Relaxed point defects in BaPbTe2 (Fd-3m)

Each is one defect in a periodic cell, named by the atoms that it adds and removes. Nearby atoms may have rearranged, and its site needn't be the most stable one. Unless it was free, the lattice is the bulk crystal's, which may come from another functional.

K in place of one Ba atom (Ba11KPb12Te24, charge +1), loosely relaxed in r2SCAN:
48
Lattice="0 6.8079 -6.8079 -13.6157 0 0 -6.8079 13.6157 6.8079" pbc="T T T"
Pb -13.51 6.792 -6.772
Pb -10.305 6.806 -3.487
Te -13.568 6.885 -3.472
Te -10.363 10.104 -3.547
Ba -3.438 6.786 -3.378
Pb -13.671 10.119 -3.431
Te -13.963 13.542 -3.366
Pb -16.978 13.624 -3.364
Te -10.121 3.473 -3.347
Te -6.927 6.768 -3.342
Ba -6.875 10.304 -3.347
Te -3.38 10.273 -3.309
Te -7.425 13.788 -2.664
Te -9.413 13.778 -0.619
Te -10.165 6.779 -0.285
Pb -6.894 6.84 -0.268
Pb -10.212 3.381 -0.066
Te -6.913 3.453 -0.072
Ba -13.692 6.837 -0.058
Te -13.642 10.302 -0.093
Ba -10.136 10.314 -0.071
Te -16.649 13.514 -0.067
Pb -10.063 17.043 -0.098
Te -10.277 0.094 0.046
Ba -3.418 3.406 0.001
Pb -3.417 10.111 -0.001
Pb -13.659 13.629 0.036
Ba -16.984 17.012 -0.007
Te -6.844 17.174 -0.034
Te -13.543 3.367 0.095
Te -3.554 6.871 0.111
Te -6.692 9.995 0.133
Te -13.478 16.912 0.067
K -6.301 13.463 0.427
Ba -10.612 6.745 3.037
Te -17.166 10.102 3.322
Te -13.485 13.713 3.295
Te -10.291 16.906 3.291
Ba -13.671 10.239 3.385
Te -10.18 10.335 3.434
Ba -16.987 13.608 3.417
Pb -13.604 16.972 3.388
Ba -6.812 17 3.419
Pb -6.906 10.288 3.56
Pb -10.111 13.617 3.64
Te -6.876 13.531 3.671
Te -10.119 13.518 6.713
Ba -13.619 13.598 6.778

K in place of one Ba atom (Ba23KPb24Te48, charge -1), relaxed in r2SCAN:
96
Lattice="13.6157 -6.8079 6.8079 13.6157 6.8079 -6.8079 6.8079 13.6157 6.8079" pbc="T T T"
Te 13.702 6.89 -3.495
Te 16.944 10.127 -3.486
Pb 6.809 3.405 -3.406
Pb 20.419 3.404 -3.404
Pb 17.021 6.808 -3.405
Pb 13.624 10.212 -3.406
Ba 17.054 13.631 -3.373
Te 17.097 3.487 -3.324
Te 6.723 3.492 -0.08
Te 20.34 3.468 -0.092
Te 17.114 6.728 -0.09
Te 13.549 10.297 -0.088
Te 20.325 17.146 -0.102
Ba 6.803 0 0.005
Pb 3.402 3.406 0.003
Ba 10.213 3.405 -0.001
Pb 17.024 3.403 -0.005
Ba 23.829 3.404 0
Pb 6.815 6.812 0.037
Ba 13.627 6.809 -0.008
Pb 20.431 6.848 0.003
Pb 10.218 10.212 0.001
Ba 17.054 10.239 0.015
Pb 23.809 10.237 -0.001
Pb 13.661 13.617 0.005
K 20.427 13.617 -0.001
Pb 17.045 16.996 -0.001
Pb 20.421 20.385 -0.005
Te 3.317 0.079 0.087
Te 16.927 0.086 0.075
Te 13.703 3.319 0.078
Te 10.139 6.896 0.073
Te 23.754 6.89 0.094
Te 20.53 10.088 0.1
Te 16.901 13.715 0.105
Te 13.705 0.093 3.34
Te 16.94 3.314 3.315
Te 6.911 6.908 3.275
Te 20.515 6.886 3.317
Te 10.131 10.122 3.312
Te 23.747 10.12 3.315
Te 13.692 13.706 3.322
Te 27.306 13.705 3.301
Te 16.932 16.931 3.316
Ba 13.614 -3.395 3.411
Ba 10.216 0.002 3.412
Pb 17.022 0.001 3.403
Ba 23.827 -0.001 3.394
Ba 6.826 3.431 3.43
Pb 13.619 3.404 3.403
Ba 20.428 3.395 3.394
Pb 10.194 6.808 3.422
Ba 17.03 6.81 3.401
Pb 23.833 6.809 3.408
Pb 6.811 10.189 3.425
Ba 13.619 10.212 3.403
Pb 20.427 10.235 3.38
Ba 27.235 10.212 3.403
Pb 17.044 13.616 3.383
Ba 23.798 13.6 3.372
Ba 20.409 16.993 3.376
Te 17.101 -3.315 3.491
Te 6.725 -0.081 3.494
Te 20.339 -0.091 3.465
Te 10.304 3.494 3.491
Te 23.917 3.493 3.492
Te 13.549 6.719 3.481
Te 27.165 6.719 3.503
Te 17.108 10.303 3.494
Te 20.324 13.515 3.531
Te 17.118 -0.086 6.731
Te 13.548 3.495 6.718
Te 10.337 6.709 6.701
Te 23.901 6.718 6.722
Te 20.334 10.295 6.73
Te 17.098 13.529 6.733
Te 30.715 13.536 6.713
Ba 13.629 0.01 6.824
Ba 17.031 3.406 6.809
Pb 13.577 6.806 6.8
Ba 20.427 6.807 6.807
Ba 10.184 10.185 6.791
Pb 17.02 10.212 6.805
Ba 23.821 10.21 6.805
Pb 20.421 13.613 6.768
Ba 27.223 13.606 6.789
Te 13.702 -3.467 6.898
Te 20.518 3.32 6.883
Te 16.953 6.899 6.892
Te 13.692 10.127 6.894
Te 27.307 10.121 6.894
Te 16.933 10.124 10.123
Pb 17.02 6.806 10.207
Ba 23.823 6.806 10.211
Te 17.108 3.496 10.299
Te 20.336 6.73 10.297
